Relaxed structures: amorphous SiO2/HfO2 with an oxide layer of 75% Li and 25% Be

Each slab has the added oxide between SiO2 below and HfO2 above. Learned potentials melted, quenched and relaxed it. DFT then relaxed only its middle, for up to 12 steps.

A slab (Be2Hf24Li6O101Si24), relaxed in r2SCAN:
157
Lattice="10.5 0 0 0 10.5 0 0 0 28" pbc="T T F"
O 5.676 0.878 5.491
O 5.989 3.707 5.623
O 4.788 8.552 5.707
O 7.83 5.786 5.898
O 5.156 6.067 6.253
O -0.001 6.681 6.346
Si 5.198 10.013 6.31
Si 5.959 2.256 6.373
Si 6.423 5.077 6.399
O 2.629 6.923 6.385
Si 4.192 7.309 6.613
O 8.448 8.192 6.746
O 2.158 2.069 6.767
O 1.403 4.589 6.762
Si 8.938 6.659 6.753
O 8.978 0.225 6.981
O 7.445 2.252 6.996
O 3.774 10.405 6.979
Si 1.363 6.176 7.086
O 10.113 2.678 7.289
O 6.44 9.789 7.331
Si 1.163 3.161 7.449
O 4.737 2.256 7.473
Si 8.029 9.513 7.539
Si 3.377 1.341 7.563
Si 8.837 1.728 7.593
O 6.666 4.734 7.993
O 4.245 7.67 8.21
O 8.926 6.031 8.264
O 1.363 6.406 8.713
O 6.693 7.176 8.834
Si 7.486 5.762 8.947
O 1.645 3.34 9.005
O 2.813 1.052 9.06
Li 5.773 3.292 9.109
O 8.263 9.516 9.149
O 8.643 1.626 9.201
Si 5.213 7.354 9.451
O 4.035 3.427 9.812
Si 2.675 2.475 9.963
O 4.878 5.861 10.054
Si 8.483 0.281 10.164
Si 1.288 6.268 10.33
O 7.632 5.481 10.46
O 4.735 8.375 10.637
O 6.717 3.12 10.739
O 2.011 7.706 10.694
Si 3.925 4.789 10.78
O 2.386 5.135 10.755
O 7.013 0.476 10.89
O 10.472 5.873 11.062
O 9.665 0.059 11.224
Be 7.534 4.28 11.318
Si 3.334 7.993 11.528
O 2.58 2.325 11.589
Si 6.513 1.836 11.654
Li 5.075 10.076 11.83
O 4.926 1.552 11.922
Li 9.003 6.365 11.94
Li 10.145 3.967 12.12
O 4.318 4.2 12.258
O 3.696 6.738 12.445
O 3.141 9.344 12.351
O 10.226 2.245 12.633
O 8.323 4.472 12.557
Si 10.14 0.698 12.74
Si 3.881 2.623 12.667
O 7.241 1.979 13.059
O 1.042 0.02 13.284
O 8.905 0.059 13.709
O 6.227 10.176 13.705
Si 2.276 9.59 13.778
Si 7.854 5.242 13.905
O 6.245 5.486 13.861
O 8.724 6.605 13.918
Si 7.476 0.746 14.091
Hf 4.468 6.074 14.142
O 3.995 2.639 14.241
O 3.638 10.242 14.504
O 4.961 7.958 14.568
O 1.692 8.313 14.562
Si 5.103 9.571 14.732
Li 9.157 8.279 14.854
O 8.265 4.299 15.127
Li 9.713 5.581 15.344
O 7.281 1.301 15.566
O 3.794 6.134 16.007
O 5.752 9.607 16.211
O 10.182 9.477 16.266
O 2.777 1.334 16.521
O 9.976 1.62 16.487
O 2.802 3.839 16.457
Hf 4.461 2.665 16.554
Hf 8.331 2.87 16.567
O 6.26 3.687 16.625
O 10.241 4.137 16.556
Hf 1.054 8.103 16.614
O 9.669 6.982 16.675
O 6.708 6.972 16.828
O 3.019 8.846 16.784
Hf 4.821 7.737 16.943
Hf 1.181 2.584 16.995
Be 8.18 7.47 17.532
O 4.872 1.118 17.84
O 1.403 6.398 17.783
Hf 9.884 0.049 17.914
Hf 3.029 5.17 17.985
Hf 6.532 5.239 18.039
Hf 6.518 10.434 18.021
Hf 2.957 10.45 18.003
O 8.075 1.14 18.084
Hf 10.044 5.419 18.077
O 8.142 8.99 18.25
O 1.151 1.105 18.378
O 4.521 3.736 18.411
O 8.256 3.849 18.359
O 4.711 6.321 18.377
O 1.108 9.105 18.421
O 4.822 9.088 18.53
O 1.266 3.903 18.552
O 8.239 6.295 18.574
O 2.955 4.959 20.115
O 6.453 4.962 20.115
O 9.947 4.963 20.116
O 2.954 10.209 20.116
O 6.454 10.213 20.117
O 9.947 10.214 20.117
O 2.959 2.433 20.308
O 6.459 2.436 20.313
O 9.958 2.437 20.313
O 2.96 7.684 20.309
O 6.46 7.686 20.314
O 9.958 7.688 20.313
Hf 1.209 3.55 20.6
Hf 4.709 3.551 20.6
Hf 8.207 3.553 20.603
Hf 1.209 8.8 20.6
Hf 4.71 8.8 20.601
Hf 8.208 8.803 20.605
Hf 2.959 0.964 21.7
Hf 6.459 0.965 21.703
Hf 9.958 0.967 21.702
Hf 2.959 6.213 21.698
Hf 6.459 6.213 21.702
Hf 9.958 6.216 21.701
O 1.211 2.112 22.126
O 4.707 2.112 22.127
O 8.21 2.115 22.128
O 1.206 4.921 22.068
O 4.708 4.92 22.071
O 8.204 4.923 22.075
O 1.211 7.361 22.126
O 4.708 7.362 22.127
O 8.21 7.364 22.129
O 1.206 10.171 22.07
O 4.709 10.17 22.073
O 8.204 10.174 22.077

A slab (Be2Hf24Li6O101Si24), relaxed in r2SCAN:
157
Lattice="10.5 0 0 0 10.5 0 0 0 27" pbc="T T F"
O 1.223 1.496 5.106
O 0.797 4.043 5.099
O 8.543 4.627 5.075
O 10.306 6.548 5.097
O 5.775 4.204 5.336
O 3.434 2.932 5.391
O 0.224 9.252 5.435
Si 10.056 5 5.579
Si 1.808 2.898 5.715
Si 1.114 0.074 5.887
Si 7.151 4.893 5.899
O 6.842 6.506 5.931
O 2.092 7.518 5.927
O 2.669 10.062 5.941
Si 0.482 7.724 5.979
O 4.549 8.046 6.237
Si 4.738 3.371 6.293
Si 3.081 8.616 6.575
Si 5.918 7.465 6.868
O 5.706 2.26 7.063
O 10.038 4.964 7.211
O 0.391 0.531 7.256
O 7.397 4.171 7.346
O 8.363 1.619 7.441
O 1.788 3.089 7.353
O 6.677 8.809 7.35
O 4.088 4.281 7.489
O 0.072 7.45 7.555
Si 7.131 2.637 7.83
Si 9.507 0.617 8.063
O 2.691 8.867 8.14
Si 2.647 4.184 8.225
O 1.87 5.605 8.214
Si 0.286 5.98 8.235
O 5.611 6.534 8.161
O 8.942 9.605 8.168
Si 7.537 9.067 8.696
O 7.014 2.834 9.431
O 7.739 7.549 9.365
O 9.866 0.878 9.649
Si 6.243 6.802 9.631
O 10.105 5.997 9.676
Si 2.8 9.086 9.744
O 2.75 3.758 9.755
O 6.864 10.035 9.777
O 1.576 10.069 10.155
Li 9.348 7.73 10.283
O 5.432 7.966 10.326
O 4.084 9.919 10.268
O 6.335 5.366 10.376
O 2.669 7.639 10.478
Si 7.025 3.884 10.68
Si 0.192 0.072 10.83
Si 5.665 9.682 10.893
O 8.565 4.293 11.055
Si 9.829 5.273 11.14
Si 2.211 4.062 11.248
O 0.64 4.378 11.398
O 10.009 9.177 11.447
Li 3.646 0.779 11.591
O 5.549 0.644 11.681
O 3.017 5.362 11.837
O 6.182 3.254 11.878
O 0.371 1.183 11.997
O 2.607 2.68 11.966
O 9.642 6.624 12.025
Si 2.827 7.027 11.987
Be 0.137 7.887 12.251
O 6.422 8.93 12.275
Li 4.863 4.589 12.406
Be 5.739 1.872 12.557
O 4.23 7.383 12.706
O 1.516 7.505 12.767
Li 8.294 9.373 12.756
Si 1.647 1.675 12.93
O 2.566 0.417 13.169
Si 5.628 7.957 13.306
O 6.678 6.72 13.622
Li 8.787 6.72 13.78
O 5.165 1.87 13.998
O 1.228 2.705 14.093
O 5.376 4.557 14.187
O 8.252 4.733 14.334
O 8.834 8.587 14.346
Li 3.833 0.486 14.439
Si 6.752 5.317 14.471
O 5.246 8.748 14.633
Hf 4.939 3.043 15.526
O 3.176 1.947 15.799
Hf 1.515 3.294 15.951
O 10.066 2.509 16.106
O 6.94 2.771 16.099
O 3.268 4.521 16.113
O 0.052 4.97 16.132
O 6.764 5.449 16.094
Hf 8.667 9.25 16.139
O 10.447 10.393 16.147
O 6.917 10.488 16.179
Hf 8.638 3.895 16.321
O 3.338 9.848 16.327
Hf 1.437 9.081 16.633
Hf 5.384 9.076 16.573
O 10.081 7.976 16.965
O 7.204 8.075 17.016
O 1.958 7.216 17.149
O 4.805 7.314 17.365
Hf 3.342 1.032 17.644
O 4.991 2.199 17.552
Hf 3.395 5.806 17.646
Hf 6.882 1.347 17.698
Hf 10.192 1.259 17.743
O 1.576 2.173 17.717
Hf 0.094 6.181 17.68
Hf 6.641 6.341 17.812
O 8.553 2.503 18.043
O 8.617 5.313 18.005
O 1.563 10.14 18.244
O 5.138 10.274 18.221
O 8.638 10.39 18.164
O 1.63 4.952 18.29
O 5.161 4.976 18.282
O 3.364 0.957 19.863
O 6.869 0.957 19.864
O 10.357 0.961 19.869
O 3.373 6.212 19.869
O 6.868 6.21 19.873
O 10.367 6.213 19.878
O 3.368 3.684 20.054
O 6.867 3.683 20.063
O 10.364 3.687 20.067
O 3.363 8.932 20.063
O 6.867 8.929 20.065
O 10.363 8.932 20.07
Hf 5.116 10.046 20.346
Hf 1.618 4.803 20.353
Hf 5.118 4.801 20.351
Hf 8.615 4.802 20.359
Hf 1.613 10.049 20.352
Hf 8.613 10.05 20.353
Hf 3.366 2.214 21.445
Hf 6.864 2.21 21.45
Hf 10.363 2.214 21.453
Hf 3.366 7.463 21.456
Hf 6.865 7.462 21.459
Hf 10.365 7.465 21.463
O 1.613 0.922 21.82
O 5.116 0.918 21.815
O 8.611 0.919 21.826
O 1.624 6.171 21.828
O 5.116 6.168 21.829
O 8.614 6.17 21.835
O 1.619 3.362 21.875
O 5.112 3.36 21.876
O 8.613 3.361 21.883
O 1.615 8.614 21.883
O 5.115 8.612 21.879
O 8.613 8.613 21.887

A slab (Be2Hf24Li6O101Si24), relaxed in r2SCAN:
157
Lattice="10.5 0 0 0 10.5 0 0 0 27" pbc="T T F"
O 5.078 5.465 5.109
O 4.267 8.167 5.056
O 4.216 2.88 5.184
O 3.462 0.288 5.299
O 9.48 2.924 5.496
O 6.843 3.628 5.548
O 1.594 2.156 5.578
Si 5.203 6.975 5.735
O 1.657 8.867 5.695
Si 5.261 3.991 5.809
O 6.788 7.422 5.838
Si 3.259 9.254 5.806
O 10.28 0.239 5.931
Si 3.172 1.799 5.855
O 8.656 5.58 6.019
Si 0.085 1.847 6.127
Si 8.335 3.964 6.123
O 9.494 8.159 6.067
Si 0.212 9.227 6.418
Si 8.275 7.118 6.499
O 4.516 6.729 7.175
O 4.916 3.97 7.422
O 3.715 9.208 7.377
O 3.427 1.845 7.466
O 0.013 2.103 7.729
O 8.313 3.641 7.704
O 0.502 9.185 8.037
O 8.092 7.309 8.119
Si 3.869 7.798 8.174
Si 4.4 2.756 8.395
Si 9.313 2.744 8.597
O 2.362 7.375 8.602
O 7.009 9.813 8.711
O 5.733 1.923 8.79
O 0.088 6.528 9.078
Si 0.891 7.947 9.065
O 5.264 7.893 9.123
Si 6.94 8.197 9.079
O 8.341 1.566 9.172
Si 6.889 0.843 9.374
O 3.71 3.562 9.568
O 9.774 3.903 9.646
Li 5.146 5.142 9.762
Si 10.492 5.286 10.19
O 1.461 4.665 10.513
O 0.799 8.706 10.508
O 7.457 7.783 10.575
O 6.614 5.315 10.765
O 6.617 0.545 10.94
Si 2.937 4.186 10.88
O 3.786 5.494 11.182
O 2.49 0.22 11.336
O 9.888 6.046 11.475
Li 7.535 3.98 11.646
Si 6.645 6.682 11.571
Be 3.899 6.945 11.63
Li 9.169 8.129 11.742
Si 1.836 9.226 11.677
O 0.69 2.096 11.78
O 8.822 1.311 11.935
O 3.075 2.922 11.907
O 2.92 8.088 11.85
O 5.291 7.418 12
Si 2.158 1.606 12.179
Si 7.585 0.339 12.274
O 9.244 3.815 12.443
Si 9.833 2.351 12.62
O 8.026 9.386 12.697
Be 9.736 5.234 12.795
O 0.965 9.503 13.049
O 7.343 6.367 13.079
Li 4.442 8.442 13.372
O 6.747 1.12 13.453
O 6.644 3.829 13.48
O 2.275 1.193 13.747
Li 4.703 0.35 14.239
O 10.079 2.038 14.181
Si 6.624 5.344 14.179
O 10.075 5.646 14.198
Li 7.256 8.55 14.199
Si 6.504 2.444 14.34
Si 1.79 10.209 14.3
O 5.081 5.705 14.483
O 3.141 9.398 14.513
O 4.984 2.206 14.815
O 5.605 9.129 14.783
O 7.492 5.303 15.544
O 7.475 2.558 15.642
O 0.88 10.375 15.661
Hf 9.591 2.062 16.049
Hf 9.532 5.93 15.972
O 2.996 7.311 16.109
O 0.359 7.558 16.119
O 8.317 7.765 16.062
O 8.601 0.277 16.198
O 2.867 3.926 16.21
Hf 4.131 5.631 16.257
Hf 4.378 8.93 16.258
O 3.629 0.483 16.495
O 9.43 3.957 16.598
Hf 9.794 9.162 16.569
Hf 4.335 2.437 16.698
O 5.431 4.244 17.002
O 5.362 7.067 16.984
O 0.728 2.044 17.284
Hf 7.384 3.866 17.441
O 5.985 9.424 17.536
O 0.542 5.628 17.6
Hf 1.979 0.361 17.686
Hf 7.216 0.461 17.746
Hf 1.725 7.382 17.676
Hf 7.098 7.581 17.689
O 5.913 1.933 17.767
Hf 1.574 3.934 17.761
O 0.633 9.28 18.025
O 8.463 2.161 18.148
O 8.073 5.742 18.088
O 3.123 9.072 18.137
O 3.035 5.646 18.179
O 8.457 9.167 18.221
O 3.006 2.23 18.257
O 1.938 0.424 19.818
O 7.188 0.421 19.819
O 1.938 3.922 19.82
O 7.186 3.923 19.82
O 1.938 7.423 19.817
O 7.188 7.419 19.817
O 4.466 0.423 20.019
O 9.718 0.42 20.018
O 4.466 3.926 20.018
O 9.716 3.917 20.019
O 4.467 7.423 20.016
O 9.717 7.42 20.016
Hf 3.355 2.174 20.303
Hf 8.605 2.169 20.304
Hf 3.355 5.675 20.303
Hf 8.606 5.67 20.303
Hf 3.355 9.172 20.303
Hf 8.606 9.171 20.303
Hf 0.694 0.418 21.406
Hf 5.941 0.421 21.405
Hf 0.692 3.918 21.405
Hf 5.94 3.923 21.406
Hf 0.691 7.419 21.404
Hf 5.943 7.421 21.404
O 1.989 2.17 21.776
O 4.795 2.175 21.831
O 7.236 2.171 21.775
O 10.048 2.168 21.831
O 1.989 5.673 21.777
O 4.798 5.675 21.83
O 7.24 5.674 21.777
O 10.049 5.669 21.828
O 1.989 9.171 21.776
O 4.797 9.171 21.83
O 7.238 9.174 21.774
O 10.048 9.169 21.83

A slab (Be2Hf24Li6O101Si24), relaxed in r2SCAN:
157
Lattice="10.5 0 0 0 10.5 0 0 0 27" pbc="T T F"
O 6.141 0.869 5.085
O 4.824 8.987 5.206
O 6.362 3.542 5.312
O 5.346 5.989 5.263
O 8.602 1.873 5.372
O 3.577 0.885 5.706
Si 7.016 2.098 5.712
Si 4.957 0.007 5.813
O 0.947 1.643 5.846
O 10.083 3.88 5.835
O 1.465 5.712 5.94
O 9.335 6.486 5.896
Si 5.143 7.518 5.873
Si 9.977 2.309 6.181
Si 5.979 4.816 6.242
Si 10.425 5.354 6.391
O 6.708 7.78 6.353
Si 2.174 0.802 6.526
O 1.809 9.721 6.498
O 3.753 7.246 6.736
Si 7.979 6.825 6.772
O 7.331 5.355 6.961
Si 2.366 6.455 7.09
O 6.782 2.084 7.325
O 5.356 10.391 7.411
O 5.014 4.557 7.522
O 1.222 7.476 7.636
O 9.706 1.882 7.727
Si 1.21 9.049 7.845
O 10.347 5.186 8.007
O 2.41 1.189 8.122
O 8.545 7.534 8.091
O 10.334 9.829 8.121
Si 6.513 0.741 8.182
O 2.702 5.34 8.217
O 7.905 10.429 8.201
Si 9.359 0.531 8.562
Si 4.13 4.897 8.838
O 2.057 9.418 9.252
Si 9.88 4.989 9.53
Si 2.354 0.539 9.589
O 6.076 1.368 9.592
O 4.112 3.384 9.572
Si 8.652 6.993 9.647
O 8.281 5.375 9.66
O 4.65 6.028 9.813
O 9.319 1.06 10.076
O 10.253 6.56 10.115
O 10.328 3.616 10.229
Li 4.166 7.765 10.248
O 3.773 0.765 10.256
Si 4.767 2.066 10.265
O 1.283 1.337 10.476
Li 1.383 7.545 10.639
O 7.986 7.986 10.691
Si 10.371 2.063 10.81
O 3.008 7.519 11.619
Li 4.513 5.93 11.714
O 5.144 2.412 11.793
Si 7.731 8.047 12.345
O 10.019 2.011 12.361
O 6.87 9.401 12.637
O 6.819 6.782 12.727
O 3.778 0.461 12.996
Si 2.38 7.524 13.099
O 9.173 8.08 13.097
Si 4.784 1.69 13.196
O 1.602 3.241 13.186
O 1.31 8.799 13.239
O 1.647 6.099 13.357
O 4.51 5.268 13.458
Li 10.015 6.26 13.565
Si 0.473 2.205 13.691
O 6.123 1.091 13.956
O 1.026 0.686 14.146
Si 6.995 10.178 14.082
O 8.566 10.493 14.245
O 4.3 2.77 14.3
Hf 2.762 4.485 14.301
O 3.442 8.079 14.274
Hf 6.205 5.805 14.398
Hf 10.17 9.354 14.454
Hf 2.769 10.128 14.472
O 8.638 5.383 14.637
O 10.054 2.631 14.947
Li 8.293 3.468 14.977
O 6.452 9.271 15.294
O 6.355 4.077 15.463
O 2.076 3.207 15.751
O 2.317 5.776 15.828
O 10.033 7.86 15.764
O 3.737 0.707 15.899
O 4.902 6.35 15.857
O 1.825 9.053 16.003
Hf 5.378 2.264 16.075
O 7.302 1.62 16.23
O 7.217 6.791 16.241
Hf 3.196 7.428 16.358
O 10.011 0.254 16.485
Hf 9.115 6.052 16.458
Hf 0.666 2.453 16.736
Si 8.5 0.812 16.994
O 10.363 4.295 17.184
Hf 6.54 8.514 17.199
O 4.529 8.992 17.189
O 4.565 3.833 17.294
Hf 6.021 5.24 17.342
Li 1.496 5.323 17.444
O 7.961 4.674 17.581
O 7.857 9.977 17.616
Hf 0.34 8.695 17.678
Hf 3.43 0.044 17.88
Be 9.074 3.696 17.923
O 9.085 2.077 17.968
O 1.755 7.225 17.976
O 4.896 1.598 18.07
O 2.25 2.08 18.085
O 9.153 7.341 18.096
Be 3.689 2.884 18.242
O 5.499 6.931 18.221
O 1.629 10.06 18.337
O 0.081 3.261 19.799
O 3.574 3.264 19.797
O 7.082 3.261 19.796
O 0.08 8.511 19.794
O 3.574 8.513 19.794
O 7.082 8.511 19.791
O 0.084 0.734 19.988
O 3.582 0.738 19.988
O 7.084 0.736 19.99
O 0.085 5.983 19.99
O 3.582 5.987 19.989
O 7.084 5.985 19.983
Hf 1.832 1.855 20.281
Hf 5.334 1.853 20.28
Hf 8.834 1.853 20.281
Hf 1.832 7.104 20.28
Hf 5.335 7.103 20.275
Hf 8.835 7.102 20.277
Hf 0.084 4.518 21.383
Hf 3.582 4.521 21.38
Hf 7.085 4.519 21.376
Hf 0.083 9.766 21.379
Hf 3.582 9.77 21.378
Hf 7.083 9.765 21.377
O 5.332 3.228 21.748
O 1.83 8.477 21.749
O 5.333 8.477 21.743
O 8.832 8.474 21.746
O 1.834 0.419 21.808
O 5.333 0.417 21.806
O 8.834 0.416 21.808
O 1.832 3.228 21.753
O 8.834 3.225 21.752
O 1.835 5.67 21.81
O 5.336 5.669 21.804
O 8.832 5.668 21.806

A slab (Be2Hf24Li6O101Si24), relaxed in r2SCAN:
157
Lattice="10.5 0 0 0 10.5 0 0 0 28" pbc="T T F"
O 1.266 4.502 5.48
O 0.423 7.21 5.588
O 9.204 5.132 5.657
O 2.024 1.841 5.805
O 6.231 4.824 5.845
O 7.524 7.031 5.913
O 1.295 9.807 5.873
Si 0.225 5.643 6.044
O 9.134 9.117 6.028
O 6.347 9.361 5.994
O 3.734 3.728 6.189
Si 2.143 3.384 6.309
Si 7.704 5.474 6.251
Si 0.193 8.676 6.313
O 3.873 10.435 6.397
Si 2.305 0.413 6.539
Si 7.675 8.526 6.475
Si 4.957 4.532 6.873
Si 5.14 9.681 7.07
O 4.251 5.845 7.511
O 0.579 5.734 7.638
O 7.866 5.01 7.8
O 4.654 8.32 7.809
O 1.551 3.405 7.851
O 0.396 8.59 7.905
O 2.048 0.667 8.122
O 5.615 3.677 8.09
O 7.579 8.41 8.1
O 5.914 10.472 8.271
O 7.849 2.363 8.539
Si 7.139 3.821 8.619
Si 4.088 7.032 8.599
Si 1.022 4.642 8.762
O 2.556 7.418 8.949
O 8.416 10.351 9.001
Si 7.001 9.549 9.095
Si 1.189 8.236 9.253
Si 1.316 0.756 9.546
Si 8.686 1.315 9.543
O 10.305 1.429 9.51
O 10.155 4.317 9.604
O 2.17 4.941 9.837
O 4.944 6.777 9.952
O 1.387 9.68 10.014
O 7.512 4.287 10.173
O 0.186 7.456 10.195
O 2.208 1.492 10.634
O 6.627 9.336 10.633
Si 9.044 4.614 10.76
Li 8.704 7.708 10.875
O 7.974 1.144 11.066
Si 2.435 4.845 11.446
Be 0.228 6.603 11.412
O 9.291 6.019 11.481
Si 4.876 6.453 11.573
O 4.037 5.029 11.651
Li 2.47 10.213 11.718
Be 1.526 2.156 11.847
Si 7.48 10.192 11.805
Li 7.197 2.862 11.876
O 9.21 3.537 11.951
O 1.66 6.226 12.02
O 1.91 3.576 12.192
O 6.366 6.354 12.19
O 8.647 9.13 12.162
O 3.936 7.539 12.319
Li 0.101 9.745 12.52
O 0.593 1.191 12.568
O 1.699 8.832 12.631
O 5.789 2.438 12.907
Si 2.427 7.496 12.993
O 6.582 10.455 13.109
Li 4.618 3.79 13.284
Si 9.208 3.95 13.576
O 7.753 4.643 13.733
Si 6.588 5.807 13.801
Si 5.989 1.301 13.999
Si 10.418 1.292 14.044
O 10.46 4.801 14.106
O 9.32 2.48 14.2
O 5.136 5.327 14.191
O 9.693 10.364 14.236
O 10.217 7.513 14.315
Hf 8.711 8.622 14.384
O 2.376 6.873 14.464
O 7.269 7.044 14.648
O 4.598 0.999 14.807
O 7.136 1.537 15.113
O 1.067 1.6 15.116
Li 3.823 5.896 15.409
Hf 0.621 6.078 15.432
O 8.564 8.587 16.341
O 2.173 5.178 16.445
O 6.453 5.007 16.56
O 9.495 5.699 16.69
O 2.51 10.243 16.717
Hf 4.316 0.858 16.782
O 6.082 10.275 16.769
Hf 7.478 6.681 16.93
O 9.574 0.509 17.002
Hf 7.601 1.249 17
Hf 1.015 1.283 17.02
O 5.683 7.514 17.302
O 2.893 2.271 17.424
O 5.66 2.186 17.549
O 0.684 8.109 17.699
O 0.479 3.023 17.789
O 8.094 2.969 17.884
Hf 2.392 4.157 18.118
Hf 9.461 9.202 18.124
Hf 6.133 4.03 18.179
Hf 9.547 4.375 18.254
Hf 2.256 9.122 18.312
Hf 6.155 9.075 18.351
O 7.926 7.936 18.582
O 4.26 4.842 18.66
O 4.244 10.065 18.662
O 7.745 0.001 18.755
O 0.813 5.284 18.847
O 7.73 5.349 18.767
O 0.869 10.474 18.778
O 2.527 4.011 20.408
O 6.03 4.003 20.411
O 9.527 4.006 20.408
O 2.522 9.257 20.407
O 6.028 9.254 20.413
O 9.518 9.256 20.411
O 2.527 1.281 20.609
O 6.027 1.278 20.616
O 9.525 1.282 20.611
O 2.525 6.533 20.593
O 6.024 6.527 20.601
O 9.522 6.531 20.597
Hf 0.774 0.167 20.897
Hf 4.275 0.167 20.903
Hf 7.776 0.164 20.904
Hf 0.773 5.416 20.886
Hf 4.273 5.414 20.891
Hf 7.774 5.412 20.891
Hf 6.029 2.749 21.998
Hf 2.527 2.753 21.993
Hf 9.529 2.752 21.995
Hf 2.523 7.997 21.987
Hf 6.025 7.995 21.991
Hf 9.523 7.995 21.99
O 0.778 1.601 22.424
O 4.276 1.601 22.43
O 7.778 1.599 22.432
O 0.776 4.042 22.359
O 4.274 4.04 22.363
O 7.779 4.04 22.366
O 0.775 6.846 22.413
O 4.271 6.845 22.417
O 7.774 6.843 22.418
O 0.77 9.286 22.362
O 4.27 9.285 22.365
O 7.772 9.284 22.371

A slab (Be2Hf24Li6O101Si24), relaxed in r2SCAN:
157
Lattice="10.5 0 0 0 10.5 0 0 0 28" pbc="T T F"
O 4.432 2.27 5.481
O 1.666 3.479 5.598
O 6.175 0.134 5.766
O 9.395 3.806 5.825
O 7.003 2.709 5.899
O 8.606 9.774 6.15
Si 5.783 1.675 6.208
Si 3.135 2.977 6.214
O 7.207 5.324 6.441
O 6.801 7.912 6.423
Si 0.353 3.848 6.549
O 0.163 8.031 6.473
Si 7.929 3.869 6.552
Si 7.053 9.508 6.592
O 0.58 0.2 6.706
O 3.737 4.37 6.779
O 2.503 6.864 6.926
Si 10.016 9.482 6.889
O 2.725 1.775 7.219
O 0.433 5.36 7.166
Si 6.63 6.561 7.328
Si 0.928 6.899 7.379
Si 3.577 5.791 7.525
O 5.041 6.431 7.617
Si 1.262 1.297 7.709
O 0.365 2.667 7.696
O 5.627 1.62 7.842
O 8.175 3.65 8.138
O 6.676 9.743 8.165
O 9.646 9.429 8.458
O 7.392 6.573 8.773
Si 6.426 0.661 8.9
O 0.65 7.372 8.934
O 2.892 5.455 8.956
O 1.536 0.612 9.138
O 7.923 1.244 9.163
Si 8.206 2.812 9.514
Si 10.191 8.49 9.655
O 5.483 0.431 10.171
O 5.167 4.672 10.206
Si 8.226 6.414 10.157
O 9.411 5.288 10.26
Si 3.812 5.52 10.299
O 2.926 9.332 10.281
O 9.58 2.746 10.376
O 8.954 7.826 10.439
O 4.233 7.065 10.514
Si 1.719 10.364 10.536
O 7.144 3.335 10.619
O 0.361 9.49 10.752
Si 9.787 4.091 11.327
Si 6.358 4.585 11.318
O 7.145 6.01 11.267
Si 3.565 8.276 11.312
Li 8.95 0.641 11.403
O 3.106 4.924 11.576
Si 5.511 0.026 11.741
O 2.03 0.822 11.802
O 0.814 3.928 11.793
O 4.778 9.075 12.063
O 7.049 10.454 12.151
O 2.428 7.718 12.294
O 4.603 1.153 12.507
O 8.909 4.145 12.637
Si 2.11 4.326 12.658
O 5.914 4.438 12.857
Si 3.051 1.339 12.987
O 9.449 0.823 13.158
O 2.655 2.906 13.266
Li 0.109 2.146 13.437
O 1.888 5.496 13.731
Si 1.989 7.147 13.782
Li 5.073 7.951 13.842
Hf 7.889 0.116 14
Be 9.011 3.925 14.142
O 0.567 7.738 14.21
O 2.936 0.511 14.348
Si 6.298 4.931 14.399
O 6.416 6.545 14.514
O 6.838 1.591 14.702
O 3.282 7.553 14.689
O 6.068 9.363 14.706
Li 5.121 0.561 14.843
O 10.236 3.329 14.838
O 7.713 4.234 14.935
O 8.66 9.119 15.144
O 5.312 4.116 15.423
Be 2.054 0.248 15.594
Hf 6.891 8.099 15.942
Hf 10.338 8.307 16.034
O 1.622 9.398 16.168
Hf 6.764 2.804 16.3
O 1.683 1.511 16.409
O 5.049 1.582 16.541
O 8.663 1.936 16.599
O 8.659 7.046 16.628
Hf 0.105 2.81 16.697
O 1.338 6.896 16.661
O 5.136 7.203 16.72
Hf 3.155 7.947 16.682
Hf 3.388 2.706 17.047
O 1.813 4.01 17.006
O 3.92 9.546 17.512
O 6.941 4.529 17.639
O 9.784 9.541 17.642
O 6.948 9.654 17.577
O 10.054 4.413 17.835
O 4.202 4.146 18.026
Hf 8.641 0.592 18.107
Hf 1.351 5.616 18.148
Hf 8.544 5.668 18.12
Hf 5.266 5.75 18.127
Hf 5.24 0.291 18.161
Li 1.27 0.248 18.277
O 6.846 1.666 18.55
O 3.242 6.72 18.476
Li 8.51 8.358 18.462
O 3.482 1.579 18.629
O 10.321 1.657 18.573
O 10.26 6.838 18.71
O 6.957 6.935 18.696
O 1.604 0.413 20.258
O 5.106 0.417 20.258
O 8.612 0.412 20.259
O 1.603 5.663 20.259
O 5.102 5.665 20.257
O 8.612 5.664 20.259
O 1.604 2.941 20.454
O 5.1 2.944 20.451
O 8.601 2.941 20.456
O 1.6 8.191 20.458
O 5.1 8.193 20.454
O 8.598 8.19 20.457
Hf 3.351 1.829 20.741
Hf 6.85 1.831 20.743
Hf 10.352 1.828 20.742
Hf 3.349 7.08 20.743
Hf 6.848 7.08 20.745
Hf 10.349 7.078 20.745
Hf 1.603 4.414 21.843
Hf 5.101 4.415 21.842
Hf 8.604 4.415 21.843
Hf 1.601 9.665 21.844
Hf 5.101 9.666 21.843
Hf 8.601 9.664 21.843
O 3.351 0.46 22.214
O 6.853 0.46 22.213
O 10.353 0.458 22.216
O 3.351 5.711 22.216
O 6.852 5.709 22.213
O 10.354 5.709 22.218
O 3.353 3.269 22.268
O 6.849 3.27 22.267
O 10.353 3.268 22.266
O 3.352 8.52 22.269
O 6.847 8.518 22.271
O 10.348 8.518 22.268
